Relaxed structures: P6322 Ni3N(0001) on Pnma CoB(110)

5 cells of Ni3N(0001) on 4 of CoB(110), with [1-100] along [001]; the film is strained by +4.0% and −2.0% in the plane and −0.9% along its normal. The learned potential PET-MAD placed the film on the substrate, for up to three pairs of terminations. DFT then relaxed up to 6 Å on each side of the interface, with the rest of the substrate held and the rest of the film rigid, and the same atoms of each slab alone.

The interface (64 B, 64 Co, 30 N and 90 Ni atoms), relaxed in r2SCAN+rVV10:
248
Lattice="-7.7599 0 0 -3.88 -11.8854 0 0 0 35.84" pbc="T T F"
B -10.247 -11.781 6.685
B -6.367 -11.781 6.685
B -6.367 -5.838 6.685
B -2.487 -5.838 6.685
Co -8.246 -6.405 7.01
Co -4.366 -6.405 7.01
Co -4.366 -0.463 7.01
Co -0.486 -0.463 7.01
Co -7.238 -10.127 7.434
Co -3.358 -10.127 7.434
Co -7.238 -4.184 7.434
Co -3.358 -4.184 7.434
B -9.187 -10.668 7.53
B -5.308 -10.668 7.53
B -9.187 -4.726 7.53
B -5.308 -4.726 7.53
B -7.275 -8.132 7.739
B -3.395 -8.132 7.739
B -7.275 -2.189 7.739
B -3.395 -2.189 7.739
Co -9.213 -8.74 8.186
Co -5.333 -8.74 8.186
Co -5.333 -2.797 8.186
Co -1.453 -2.797 8.186
Co -6.319 -6.439 8.6
Co -2.439 -6.439 8.6
Co -6.319 -0.497 8.6
Co -2.439 -0.497 8.6
B -8.257 -7.066 8.886
B -4.377 -7.066 8.886
B -4.377 -1.124 8.886
B -0.497 -1.124 8.886
B -10.162 -10.334 9.126
B -6.282 -10.334 9.126
B -6.282 -4.391 9.126
B -2.402 -4.391 9.126
Co -8.261 -10.991 9.525
Co -4.381 -10.991 9.525
Co -8.261 -5.049 9.525
Co -4.381 -5.049 9.525
Co -7.278 -8.618 9.844
Co -3.398 -8.618 9.844
Co -7.278 -2.675 9.844
Co -3.398 -2.675 9.844
B -9.217 -9.253 10.212
B -5.337 -9.253 10.212
B -5.337 -3.311 10.212
B -1.457 -3.311 10.212
B -7.291 -6.615 10.412
B -3.411 -6.615 10.412
B -7.291 -0.672 10.412
B -3.411 -0.672 10.412
Co -9.219 -7.253 10.804
Co -5.338 -7.253 10.804
Co -5.338 -1.31 10.804
Co -1.459 -1.31 10.804
Co -10.186 -10.835 11.152
Co -6.306 -10.835 11.152
Co -6.306 -4.893 11.152
Co -2.426 -4.893 11.152
B -8.247 -11.495 11.535
B -4.367 -11.495 11.535
B -8.247 -5.552 11.535
B -4.367 -5.552 11.535
B -10.187 -8.809 11.705
B -6.307 -8.809 11.705
B -6.307 -2.866 11.705
B -2.427 -2.866 11.705
Co -8.256 -9.455 12.082
Co -4.37 -9.448 12.085
Co -8.254 -3.504 12.08
Co -4.371 -3.507 12.085
Co -7.27 -7.098 12.465
Co -3.396 -7.098 12.465
Co -7.268 -1.16 12.471
Co -3.396 -1.163 12.487
B -9.223 -7.737 12.822
B -5.339 -7.73 12.838
B -1.464 -1.786 12.843
B -5.334 -1.796 12.852
B -11.158 -11.015 13.031
B -7.278 -11.024 13.023
B -7.265 -5.079 13.011
B -3.398 -5.072 13.036
Co -5.335 -11.651 13.42
Co -9.221 -11.646 13.411
Co -9.225 -5.685 13.419
Co -5.324 -5.697 13.419
Co -6.324 -9.304 13.724
Co -6.311 -3.36 13.736
Co -10.212 -9.301 13.762
Co -2.455 -3.346 13.755
B -8.254 -9.953 14.127
B -4.362 -9.946 14.148
B -8.233 -4.003 14.093
B -4.34 -4.011 14.159
B -6.314 -7.279 14.318
B -2.433 -7.256 14.275
B -6.311 -1.315 14.336
B -2.424 -1.313 14.358
Co -8.254 -7.925 14.631
Co -4.401 -7.976 14.669
Co -8.262 -1.998 14.658
Co -4.374 -1.99 14.745
Co -11.176 -11.513 15.084
Co -7.296 -11.517 15.072
Co -7.281 -5.598 15.065
Co -3.435 -5.649 15.182
B -9.19 -6.239 15.535
B -5.41 -6.17 15.527
B -5.367 -0.23 15.516
B -7.278 -9.53 15.615
B -7.244 -3.632 15.595
B -1.454 -0.227 15.587
B -3.417 -9.61 15.812
Co -1.463 -4.29 15.809
B -3.397 -3.613 15.751
Co -5.343 -10.138 15.867
Co -5.324 -4.163 15.881
Co -9.204 -10.1 15.951
Co -10.242 -7.838 16.145
Co -6.346 -7.81 16.264
Co -6.413 -1.859 16.268
Co -2.325 -1.895 16.291
B -8.271 -8.364 16.614
B -4.292 -7.116 16.554
B -8.296 -2.742 16.638
B -4.393 -2.326 16.76
Ni -4.462 -0.028 17.345
Ni -8.316 -6.488 17.47
Ni -10.741 -11.268 17.65
Ni -4.32 -8.845 17.632
Ni -7.213 -9.658 17.693
Ni -5.565 -6.068 17.66
Ni -7.028 -4.011 17.733
Ni -5.609 -11.5 17.786
Ni -3.016 -6.185 17.853
Ni -4.196 -3.933 18.005
Ni -9.528 -8.872 18.1
Ni -1.715 -3.848 18.098
Ni -8.146 -1.56 18.109
Ni -5.595 -1.874 18.364
Ni -3.167 -1.715 18.375
N -5.648 -9.748 18.674
N -9.53 -7.143 18.852
N -5.645 -4.716 18.888
N -5.633 -0.072 18.872
N -1.705 -2.377 19.205
Ni -5.679 -8.055 19.681
Ni -4.268 -10.345 19.802
Ni -9.451 -10.393 19.931
Ni -8.219 -7.949 19.928
Ni -3.111 -7.947 19.927
Ni -6.921 -5.664 19.859
Ni -9.456 -5.613 19.933
Ni -6.862 -10.386 19.995
Ni -4.325 -5.61 19.961
Ni -8.124 -3.296 20.077
Ni -5.574 -3.346 20.149
Ni -6.906 -0.802 20.099
Ni -4.377 -0.718 20.141
Ni -1.648 -0.749 20.09
Ni -3.016 -3.288 20.174
N -10.779 -9.554 20.945
N -6.842 -7.219 20.907
N -2.992 -4.899 21.069
N -6.859 -2.436 21.103
N -3.004 -0.011 21.105
Ni -10.776 -11.113 22.045
Ni -9.484 -8.762 22.042
Ni -6.886 -8.754 22.008
Ni -4.334 -8.774 22.006
Ni -3.052 -6.47 22.047
Ni -8.171 -6.425 22.038
Ni -5.603 -6.414 22.045
Ni -8.195 -11.056 22.113
Ni -5.541 -11.131 22.109
Ni -6.938 -4.076 22.101
Ni -4.274 -4.061 22.138
Ni -1.69 -4.069 22.138
Ni -5.564 -1.658 22.147
Ni -8.171 -1.62 22.118
Ni -3.034 -1.632 22.091
N -5.609 -9.574 23.12
N -9.489 -7.197 23.12
N -5.609 -4.819 23.12
N -1.729 -2.442 23.12
N -5.609 -0.065 23.12
Ni -9.459 -10.364 24.15
Ni -6.913 -10.357 24.189
Ni -4.298 -10.38 24.166
Ni -8.178 -8.003 24.166
Ni -5.579 -7.986 24.15
Ni -3.033 -7.979 24.189
Ni -9.459 -5.609 24.15
Ni -6.913 -5.602 24.189
Ni -4.298 -5.626 24.166
Ni -8.178 -3.249 24.166
Ni -5.579 -3.232 24.15
Ni -3.033 -3.225 24.189
Ni -4.298 -0.872 24.166
Ni -1.699 -0.855 24.15
Ni -6.913 -0.848 24.189
N -10.757 -9.567 25.212
N -6.877 -7.189 25.212
N -2.997 -4.812 25.212
N -6.877 -2.435 25.212
N -2.997 -0.058 25.212
Ni -10.788 -11.168 26.221
Ni -8.198 -11.136 26.238
Ni -6.908 -8.791 26.221
Ni -4.318 -8.758 26.238
Ni -8.198 -6.381 26.238
Ni -3.028 -6.414 26.221
Ni -6.908 -4.037 26.221
Ni -4.318 -4.004 26.238
Ni -3.028 -1.66 26.221
Ni -8.198 -1.627 26.238
Ni -5.565 -11.148 26.264
Ni -9.445 -8.771 26.264
Ni -5.565 -6.394 26.264
Ni -1.685 -4.016 26.264
Ni -5.565 -1.639 26.264
N -5.609 -9.573 27.321
N -9.489 -7.196 27.321
N -5.609 -4.818 27.321
N -1.729 -2.441 27.321
N -5.609 -0.064 27.321
Ni -9.488 -10.346 28.325
Ni -5.608 -7.969 28.325
Ni -9.488 -5.591 28.325
Ni -5.608 -3.214 28.325
Ni -1.728 -0.837 28.325
Ni -6.938 -10.361 28.355
Ni -4.27 -10.364 28.355
Ni -8.15 -7.987 28.355
Ni -3.058 -7.984 28.355
Ni -6.938 -5.607 28.355
Ni -4.27 -5.61 28.355
Ni -8.15 -3.233 28.355
Ni -3.058 -3.23 28.355
Ni -6.938 -0.853 28.355
Ni -4.27 -0.856 28.355
N -10.749 -9.512 29.2
N -6.869 -7.135 29.2
N -2.989 -4.758 29.2
N -6.869 -2.381 29.2
N -2.989 -0.004 29.2

The strained slab of P6322 Ni3N(0001) alone (30 N and 90 Ni atoms), relaxed in r2SCAN+rVV10:
120
Lattice="-7.7599 0 0 -3.88 -11.8854 0 0 0 25.6" pbc="T T F"
Ni -5.613 -11.314 7.216
Ni -10.857 -11.178 7.221
Ni -8.147 -11.126 7.216
Ni -9.493 -8.938 7.216
Ni -6.977 -8.801 7.221
Ni -4.267 -8.749 7.216
Ni -5.613 -6.562 7.216
Ni -8.147 -6.372 7.216
Ni -3.097 -6.424 7.221
Ni -1.733 -4.184 7.216
Ni -6.977 -4.046 7.221
Ni -4.268 -3.994 7.216
Ni -5.613 -1.807 7.216
Ni -3.097 -1.669 7.221
Ni -8.147 -1.617 7.216
N -5.606 -9.676 7.931
N -9.486 -7.3 7.93
N -5.606 -4.923 7.93
N -1.726 -2.546 7.93
N -5.606 -0.169 7.93
Ni -9.454 -10.388 9.195
Ni -6.898 -10.376 9.211
Ni -4.327 -10.397 9.193
Ni -8.207 -8.02 9.192
Ni -5.574 -8.011 9.195
Ni -3.018 -7.999 9.211
Ni -9.454 -5.633 9.195
Ni -6.898 -5.621 9.211
Ni -4.327 -5.643 9.192
Ni -8.207 -3.265 9.192
Ni -5.574 -3.256 9.195
Ni -3.018 -3.244 9.211
Ni -6.898 -0.867 9.211
Ni -4.327 -0.888 9.192
Ni -1.694 -0.879 9.195
N -10.762 -9.598 10.208
N -6.882 -7.221 10.208
N -3.002 -4.844 10.208
N -6.882 -2.467 10.208
N -3.003 -0.09 10.208
Ni -10.796 -11.189 11.25
Ni -8.195 -11.165 11.269
Ni -5.588 -11.178 11.296
Ni -9.468 -8.801 11.296
Ni -6.916 -8.812 11.25
Ni -4.315 -8.788 11.269
Ni -8.195 -6.411 11.269
Ni -5.588 -6.424 11.296
Ni -3.036 -6.435 11.25
Ni -6.916 -4.058 11.25
Ni -4.315 -4.034 11.269
Ni -1.708 -4.047 11.296
Ni -8.195 -1.657 11.269
Ni -5.588 -1.67 11.296
Ni -3.036 -1.681 11.25
N -5.617 -9.596 12.312
N -9.496 -7.219 12.312
N -5.616 -4.842 12.312
N -1.736 -2.465 12.312
N -5.617 -0.087 12.312
Ni -9.466 -10.386 13.342
Ni -5.586 -8.009 13.342
Ni -9.466 -5.632 13.342
Ni -5.586 -3.254 13.342
Ni -1.706 -0.877 13.342
Ni -6.92 -10.379 13.381
Ni -4.305 -10.402 13.358
Ni -8.185 -8.025 13.358
Ni -3.04 -8.002 13.381
Ni -6.92 -5.625 13.381
Ni -4.305 -5.648 13.358
Ni -8.185 -3.271 13.358
Ni -3.04 -3.247 13.381
Ni -6.92 -0.87 13.381
Ni -4.305 -0.894 13.358
N -10.764 -9.589 14.404
N -6.884 -7.212 14.404
N -3.004 -4.835 14.404
N -6.884 -2.458 14.404
N -3.004 -0.08 14.404
Ni -10.795 -11.19 15.413
Ni -8.205 -11.158 15.431
Ni -6.915 -8.813 15.413
Ni -4.325 -8.781 15.431
Ni -8.205 -6.404 15.431
Ni -3.035 -6.436 15.413
Ni -6.915 -4.059 15.413
Ni -4.325 -4.027 15.431
Ni -3.035 -1.682 15.413
Ni -8.205 -1.65 15.431
Ni -5.572 -11.17 15.456
Ni -9.452 -8.793 15.456
Ni -5.572 -6.416 15.456
Ni -1.692 -4.039 15.456
Ni -5.572 -1.662 15.456
N -5.616 -9.595 16.513
N -9.496 -7.218 16.513
N -5.616 -4.841 16.513
N -1.736 -2.464 16.513
N -5.616 -0.087 16.513
Ni -9.495 -10.368 17.517
Ni -6.945 -10.384 17.547
Ni -4.277 -10.386 17.547
Ni -8.157 -8.009 17.547
Ni -5.615 -7.991 17.517
Ni -3.065 -8.007 17.547
Ni -9.495 -5.614 17.517
Ni -6.945 -5.63 17.547
Ni -4.277 -5.632 17.547
Ni -8.157 -3.255 17.547
Ni -3.065 -3.252 17.547
Ni -5.615 -3.237 17.517
Ni -6.945 -0.875 17.547
Ni -4.277 -0.878 17.547
Ni -1.736 -0.86 17.517
N -10.756 -9.534 18.392
N -6.876 -7.157 18.392
N -2.996 -4.78 18.392
N -6.876 -2.403 18.392
N -2.996 -0.026 18.392

The interface (64 B, 64 Co, 30 N and 90 Ni atoms), relaxed in r2SCAN+rVV10:
248
Lattice="-7.7599 0 0 -3.88 -11.8854 0 0 0 35.84" pbc="T T F"
Co -10.162 -7.864 6.739
Co -6.282 -7.864 6.739
Co -6.282 -1.922 6.739
Co -2.402 -1.922 6.739
B -8.215 -8.459 6.906
B -4.335 -8.459 6.906
B -8.215 -2.516 6.906
B -4.335 -2.516 6.906
B -10.219 -11.88 7.087
B -6.339 -11.88 7.087
B -6.339 -5.937 7.087
B -2.459 -5.937 7.087
Co -8.247 -6.51 7.506
Co -4.367 -6.51 7.506
Co -4.367 -0.567 7.506
Co -0.487 -0.567 7.506
Co -7.263 -10.163 7.779
Co -3.383 -10.163 7.779
Co -7.263 -4.22 7.779
Co -3.383 -4.22 7.779
B -9.219 -10.754 8.008
B -5.339 -10.754 8.008
B -9.219 -4.811 8.008
B -5.339 -4.811 8.008
B -7.258 -8.16 8.38
B -3.378 -8.16 8.38
B -7.258 -2.217 8.38
B -3.378 -2.217 8.38
Co -9.185 -8.814 8.73
Co -5.306 -8.814 8.73
Co -5.306 -2.872 8.73
Co -1.426 -2.872 8.73
Co -6.302 -6.406 9.133
Co -2.422 -6.406 9.133
Co -6.302 -0.464 9.133
Co -2.422 -0.464 9.133
B -8.233 -7.05 9.47
B -4.353 -7.05 9.47
B -4.353 -1.107 9.47
B -0.473 -1.107 9.47
B -10.188 -10.349 9.615
B -6.308 -10.349 9.615
B -6.308 -4.406 9.615
B -2.428 -4.406 9.615
Co -8.253 -10.979 10.017
Co -4.373 -10.979 10.017
Co -8.253 -5.036 10.017
Co -4.373 -5.036 10.017
Co -7.276 -8.636 10.393
Co -3.396 -8.636 10.393
Co -7.276 -2.693 10.393
Co -3.396 -2.693 10.393
B -9.227 -9.292 10.77
B -5.347 -9.292 10.77
B -5.348 -3.349 10.77
B -1.467 -3.349 10.77
B -7.279 -6.603 10.951
B -3.399 -6.603 10.951
B -7.279 -0.661 10.951
B -3.399 -0.661 10.951
Co -9.206 -7.25 11.313
Co -5.326 -7.25 11.313
Co -5.326 -1.307 11.313
Co -1.446 -1.307 11.313
Co -10.194 -10.86 11.694
Co -6.314 -10.86 11.694
Co -6.314 -4.918 11.694
Co -2.434 -4.918 11.694
B -8.258 -11.496 12.079
B -4.372 -11.49 12.079
B -8.252 -5.548 12.065
B -4.378 -5.542 12.073
B -10.19 -8.808 12.24
B -6.309 -8.803 12.236
B -6.307 -2.85 12.236
B -2.428 -2.853 12.246
Co -8.258 -9.451 12.615
Co -4.371 -9.448 12.622
Co -8.254 -3.495 12.605
Co -4.376 -3.495 12.619
Co -7.266 -7.114 13.016
Co -3.389 -7.109 13.008
Co -7.263 -1.16 13.026
Co -3.382 -1.162 13.024
B -9.212 -7.748 13.375
B -5.33 -7.737 13.381
B -5.33 -1.784 13.396
B -1.442 -1.786 13.398
B -7.283 -11.027 13.548
B -7.267 -5.086 13.532
B -3.399 -5.066 13.536
B -11.145 -11.024 13.56
Co -5.324 -11.651 13.944
Co -9.214 -5.706 13.902
Co -5.336 -5.725 13.93
Co -9.218 -11.672 13.957
Co -10.203 -9.292 14.297
Co -6.34 -9.275 14.271
Co -6.321 -3.337 14.262
Co -2.461 -3.306 14.284
B -8.248 -9.931 14.648
B -4.346 -9.918 14.645
B -8.241 -3.959 14.591
B -4.352 -3.978 14.664
B -6.305 -7.313 14.923
B -2.432 -7.317 14.888
B -2.433 -1.348 14.935
B -6.292 -1.338 14.96
Co -4.377 -7.913 15.248
Co -8.277 -7.932 15.262
Co -4.375 -2.003 15.28
Co -8.279 -1.937 15.287
Co -7.306 -5.693 15.535
Co -3.403 -5.648 15.505
Co -7.288 -11.568 15.555
Co -11.127 -11.532 15.596
B -9.244 -6.294 15.949
B -7.29 -3.588 16.045
B -1.45 -0.245 16.034
B -7.258 -9.525 16.153
B -3.447 -9.487 16.201
B -5.327 -6.378 16.16
Co -1.475 -4.329 16.205
B -5.276 -0.326 16.151
Co -5.37 -10.14 16.284
Co -5.402 -4.389 16.268
B -3.465 -3.622 16.267
Co -9.175 -10.094 16.38
Ni -6.442 -1.846 17.039
Ni -3.757 -1.347 17.575
Ni -7.762 -8.394 17.733
Ni -5.045 -8.116 17.666
Ni -10.338 -8.526 17.796
Ni -1.205 -1.208 17.756
Ni -6.967 -10.796 17.9
Ni -3.874 -10.817 17.901
Ni -8.981 -6.069 17.883
Ni -6.474 -5.998 17.863
Ni -3.939 -5.832 17.851
Ni -7.689 -3.793 17.929
Ni -9.333 -11.604 18.105
Ni -2.495 -3.551 18.066
Ni -4.843 -3.4 18.166
N -6.427 -7.605 18.773
N -6.417 -2.788 18.833
N -2.631 -0.493 18.788
N -10.284 -10.108 18.884
N -2.529 -5.266 18.895
Ni -6.475 -9.169 19.812
Ni -2.624 -6.9 19.835
Ni -5.25 -11.516 19.865
Ni -9.021 -9.233 19.892
Ni -3.881 -9.192 19.883
Ni -7.752 -6.862 19.909
Ni -5.172 -6.796 19.928
Ni -6.437 -4.407 19.916
Ni -7.779 -2.05 19.885
Ni -2.661 -2.019 19.901
Ni -5.26 -1.82 19.892
Ni -7.754 -11.585 20.024
Ni -9.003 -4.461 20.005
Ni -3.8 -4.492 20.046
Ni -10.539 -11.557 20.116
N -5.217 -9.956 20.925
N -9.086 -7.624 20.938
N -5.194 -5.223 20.994
N -1.328 -2.816 20.954
N -5.228 -0.399 21.062
Ni -6.492 -10.753 22.032
Ni -9.022 -10.702 22.029
Ni -10.385 -8.4 22.008
Ni -7.765 -8.406 21.989
Ni -5.182 -8.382 21.973
Ni -3.89 -6.067 22.026
Ni -9.064 -6.04 21.984
Ni -6.515 -6.012 22.027
Ni -7.778 -3.634 22.013
Ni -5.163 -3.608 21.991
Ni -3.906 -1.286 22.04
Ni -1.297 -1.224 21.965
Ni -3.956 -10.736 22.059
Ni -2.598 -3.615 22.058
Ni -6.525 -1.252 22.072
N -10.356 -9.969 23.057
N -6.476 -7.592 23.057
N -2.596 -5.215 23.057
N -6.476 -2.838 23.057
N -2.596 -0.461 23.057
Ni -10.386 -11.556 24.088
Ni -5.172 -11.563 24.126
Ni -7.787 -11.54 24.104
Ni -9.052 -9.186 24.126
Ni -6.506 -9.179 24.088
Ni -3.907 -9.163 24.104
Ni -7.787 -6.786 24.104
Ni -5.172 -6.809 24.126
Ni -2.626 -6.802 24.088
Ni -9.052 -4.432 24.126
Ni -6.506 -4.425 24.088
Ni -3.907 -4.409 24.104
Ni -5.172 -2.055 24.126
Ni -7.787 -2.032 24.104
Ni -2.626 -2.048 24.088
N -5.208 -9.976 25.15
N -9.088 -7.599 25.15
N -5.208 -5.222 25.15
N -1.328 -2.845 25.15
N -5.208 -0.468 25.15
Ni -9.057 -10.752 26.159
Ni -6.52 -10.772 26.201
Ni -3.888 -10.784 26.176
Ni -10.4 -8.395 26.201
Ni -7.767 -8.407 26.176
Ni -5.177 -8.375 26.159
Ni -9.057 -5.998 26.159
Ni -6.52 -6.018 26.201
Ni -3.887 -6.03 26.176
Ni -7.767 -3.653 26.176
Ni -5.177 -3.621 26.159
Ni -2.64 -3.641 26.201
Ni -6.52 -1.264 26.201
Ni -3.887 -1.276 26.176
Ni -1.297 -1.243 26.159
N -10.356 -9.97 27.258
N -6.476 -7.593 27.258
N -2.596 -5.216 27.258
N -6.476 -2.839 27.258
N -2.596 -0.462 27.258
Ni -10.357 -11.574 28.262
Ni -7.815 -11.556 28.293
Ni -5.147 -11.559 28.292
Ni -9.027 -9.181 28.292
Ni -6.477 -9.197 28.262
Ni -3.935 -9.179 28.293
Ni -7.815 -6.802 28.293
Ni -5.147 -6.804 28.292
Ni -2.597 -6.82 28.262
Ni -9.027 -4.427 28.292
Ni -6.477 -4.443 28.262
Ni -3.935 -4.425 28.293
Ni -5.147 -2.05 28.292
Ni -2.597 -2.066 28.262
Ni -7.815 -2.047 28.293
N -5.216 -10.031 29.137
N -9.096 -7.654 29.137
N -5.216 -5.276 29.137
N -1.336 -2.899 29.137
N -5.216 -0.522 29.137

The interface (64 B, 64 Co, 30 N and 90 Ni atoms), relaxed in r2SCAN+rVV10:
248
Lattice="-7.7599 0 0 -3.88 -11.8854 0 0 0 35.84" pbc="T T F"
Co -10.162 -7.864 7.052
Co -6.282 -7.864 7.052
Co -6.282 -1.922 7.052
Co -2.402 -1.922 7.052
B -8.215 -8.459 7.219
B -4.335 -8.459 7.219
B -8.215 -2.516 7.219
B -4.335 -2.516 7.219
B -10.219 -11.88 7.4
B -6.339 -11.88 7.4
B -6.339 -5.937 7.4
B -2.459 -5.937 7.4
Co -8.247 -6.51 7.819
Co -4.367 -6.51 7.819
Co -4.367 -0.567 7.819
Co -0.487 -0.567 7.819
Co -7.263 -10.163 8.092
Co -3.383 -10.163 8.092
Co -7.263 -4.22 8.092
Co -3.383 -4.22 8.092
B -9.219 -10.754 8.321
B -5.339 -10.754 8.321
B -9.219 -4.811 8.321
B -5.339 -4.811 8.321
B -7.258 -8.16 8.693
B -3.378 -8.16 8.693
B -7.258 -2.217 8.693
B -3.378 -2.217 8.693
Co -9.185 -8.814 9.043
Co -5.306 -8.814 9.043
Co -5.306 -2.872 9.043
Co -1.426 -2.872 9.043
Co -6.302 -6.406 9.446
Co -2.422 -6.406 9.446
Co -6.302 -0.464 9.446
Co -2.422 -0.464 9.446
B -8.233 -7.05 9.783
B -4.353 -7.05 9.783
B -4.353 -1.107 9.783
B -0.473 -1.107 9.783
B -10.188 -10.349 9.928
B -6.308 -10.349 9.928
B -6.308 -4.406 9.928
B -2.428 -4.406 9.928
Co -8.253 -10.979 10.33
Co -4.373 -10.979 10.33
Co -8.253 -5.036 10.33
Co -4.373 -5.036 10.33
Co -7.276 -8.636 10.706
Co -3.396 -8.636 10.706
Co -7.276 -2.693 10.706
Co -3.396 -2.693 10.706
B -9.227 -9.292 11.083
B -5.347 -9.292 11.083
B -5.348 -3.349 11.083
B -1.467 -3.349 11.083
B -7.279 -6.603 11.264
B -3.399 -6.603 11.264
B -7.279 -0.661 11.264
B -3.399 -0.661 11.264
Co -9.206 -7.25 11.627
Co -5.326 -7.25 11.627
Co -5.326 -1.307 11.627
Co -1.446 -1.307 11.627
Co -10.194 -10.86 12.007
Co -6.314 -10.86 12.007
Co -6.314 -4.918 12.007
Co -2.434 -4.918 12.007
B -8.249 -11.484 12.38
B -4.377 -11.489 12.389
B -8.254 -5.543 12.388
B -4.375 -5.546 12.39
B -6.307 -8.796 12.547
B -6.318 -2.861 12.545
B -10.188 -8.8 12.553
B -2.427 -2.861 12.559
Co -8.257 -9.431 12.935
Co -4.368 -9.436 12.928
Co -8.262 -3.501 12.941
Co -4.375 -3.497 12.931
Co -7.263 -7.097 13.329
Co -3.382 -7.102 13.325
Co -7.283 -1.173 13.336
Co -3.386 -1.167 13.324
B -9.206 -7.722 13.695
B -5.317 -7.726 13.693
B -5.34 -1.792 13.669
B -1.457 -1.786 13.708
B -11.158 -11.013 13.853
B -7.263 -11.017 13.854
B -7.275 -5.074 13.865
B -3.379 -5.085 13.862
Co -9.195 -11.621 14.214
Co -9.203 -5.693 14.248
Co -5.346 -11.648 14.262
Co -5.327 -5.705 14.264
Co -10.2 -9.255 14.623
Co -6.314 -9.275 14.589
Co -6.335 -3.341 14.598
Co -2.433 -3.326 14.631
B -4.35 -9.897 14.939
B -4.343 -4.025 14.938
B -8.213 -9.926 14.951
B -8.243 -3.985 14.989
B -6.26 -7.289 15.211
B -2.429 -7.293 15.201
B -6.327 -1.343 15.159
B -2.43 -1.329 15.229
Co -4.407 -1.983 15.498
Co -8.222 -7.943 15.576
Co -4.404 -7.897 15.56
Co -8.282 -1.882 15.638
Co -7.269 -11.594 15.943
Co -11.164 -11.53 15.85
Co -7.263 -5.691 15.925
Co -3.363 -5.675 15.928
B -5.445 -0.354 16.24
B -9.284 -6.271 16.386
B -7.205 -9.525 16.483
B -3.306 -9.533 16.504
B -7.219 -3.604 16.471
B -3.37 -3.627 16.493
B -1.473 -0.265 16.476
Co -5.343 -10.152 16.614
Co -9.16 -10.133 16.639
B -5.321 -6.4 16.577
Co -5.355 -4.411 16.566
Co -1.482 -4.278 16.685
N -8.175 -6.855 17.21
N -4.318 -2.882 17.296
N -8.611 -11.853 17.401
N -7.693 -2.582 17.392
N -4.096 -9.455 17.752
Ni -7.896 -8.477 18.141
Ni -1.517 -1.697 18.051
Ni -5.434 -8.251 18.25
Ni -6.746 -6.054 18.342
Ni -4.179 -6.099 18.317
Ni -4.319 -11.261 18.423
Ni -6.916 -10.751 18.378
Ni -9.381 -6.04 18.488
Ni -4.01 -1.292 18.501
Ni -10.442 -8.641 18.616
Ni -2.874 -3.802 18.619
Ni -6.86 -1.462 18.635
Ni -8.075 -3.885 18.699
Ni -5.418 -3.496 18.714
Ni -9.335 -10.886 18.831
N -6.693 -9.254 19.424
N -2.911 -6.95 19.431
N -2.744 -2.151 19.508
N -10.688 -11.77 19.608
N -6.621 -4.563 19.577
Ni -6.736 -7.713 20.45
Ni -5.459 -10.093 20.531
Ni -9.304 -7.694 20.532
Ni -4.167 -7.732 20.534
Ni -5.351 -5.428 20.546
Ni -2.82 -5.381 20.538
Ni -2.793 -0.538 20.497
Ni -10.644 -10.155 20.64
Ni -7.971 -10.042 20.611
Ni -7.961 -5.391 20.61
Ni -1.536 -2.99 20.627
Ni -5.419 -0.68 20.627
Ni -6.698 -3.002 20.688
Ni -4.053 -2.939 20.675
Ni -0.317 -0.617 20.69
N -7.994 -11.681 21.601
N -4.163 -9.288 21.619
N -7.99 -6.959 21.617
N -4.09 -4.567 21.627
N -8.002 -2.199 21.698
Ni -8.031 -8.525 22.645
Ni -5.457 -8.479 22.645
Ni -9.295 -10.884 22.671
Ni -6.702 -10.896 22.692
Ni -4.166 -10.877 22.674
Ni -2.836 -8.509 22.672
Ni -6.692 -6.156 22.687
Ni -4.141 -6.154 22.652
Ni -9.3 -6.15 22.669
Ni -8.049 -3.798 22.685
Ni -5.4 -3.782 22.69
Ni -2.806 -3.786 22.719
Ni -6.689 -1.4 22.732
Ni -4.131 -1.37 22.662
Ni -1.561 -1.359 22.691
N -10.611 -11.692 23.724
N -6.731 -9.315 23.724
N -2.851 -6.938 23.724
N -6.731 -4.561 23.724
N -2.851 -2.184 23.724
Ni -10.573 -10.104 24.743
Ni -6.693 -7.727 24.743
Ni -2.813 -5.35 24.743
Ni -6.693 -2.973 24.743
Ni -2.813 -0.596 24.743
Ni -8.034 -10.099 24.784
Ni -5.426 -10.127 24.764
Ni -9.306 -7.75 24.764
Ni -4.154 -7.722 24.784
Ni -5.426 -5.373 24.764
Ni -8.034 -5.345 24.784
Ni -4.154 -2.968 24.784
Ni -1.546 -2.996 24.764
Ni -5.426 -0.619 24.764
Ni -0.275 -0.591 24.784
N -7.996 -11.691 25.805
N -4.117 -9.314 25.805
N -7.996 -6.937 25.805
N -4.116 -4.56 25.805
N -7.996 -2.183 25.805
Ni -9.313 -10.902 26.835
Ni -6.702 -10.888 26.846
Ni -4.14 -10.906 26.811
Ni -8.02 -8.529 26.811
Ni -5.433 -8.525 26.835
Ni -2.822 -8.511 26.846
Ni -4.14 -6.152 26.811
Ni -9.313 -6.148 26.835
Ni -6.702 -6.134 26.846
Ni -8.02 -3.775 26.811
Ni -5.433 -3.771 26.835
Ni -2.822 -3.757 26.846
Ni -6.702 -1.38 26.846
Ni -4.14 -1.398 26.811
Ni -1.553 -1.394 26.835
N -10.61 -11.646 28.031
N -6.73 -9.269 28.031
N -2.85 -6.892 28.031
N -6.73 -4.515 28.031
N -2.85 -2.138 28.031
Ni -5.387 -10.166 28.826
Ni -8.092 -10.118 28.828
Ni -10.601 -10.006 28.8
Ni -9.267 -7.789 28.826
Ni -4.212 -7.741 28.828
Ni -6.721 -7.628 28.8
Ni -8.092 -5.364 28.828
Ni -5.387 -5.412 28.826
Ni -2.841 -5.251 28.8
Ni -4.212 -2.987 28.828
Ni -1.507 -3.035 28.826
Ni -6.721 -2.874 28.8
Ni -5.387 -0.658 28.826
Ni -0.332 -0.61 28.828
Ni -2.841 -0.497 28.8
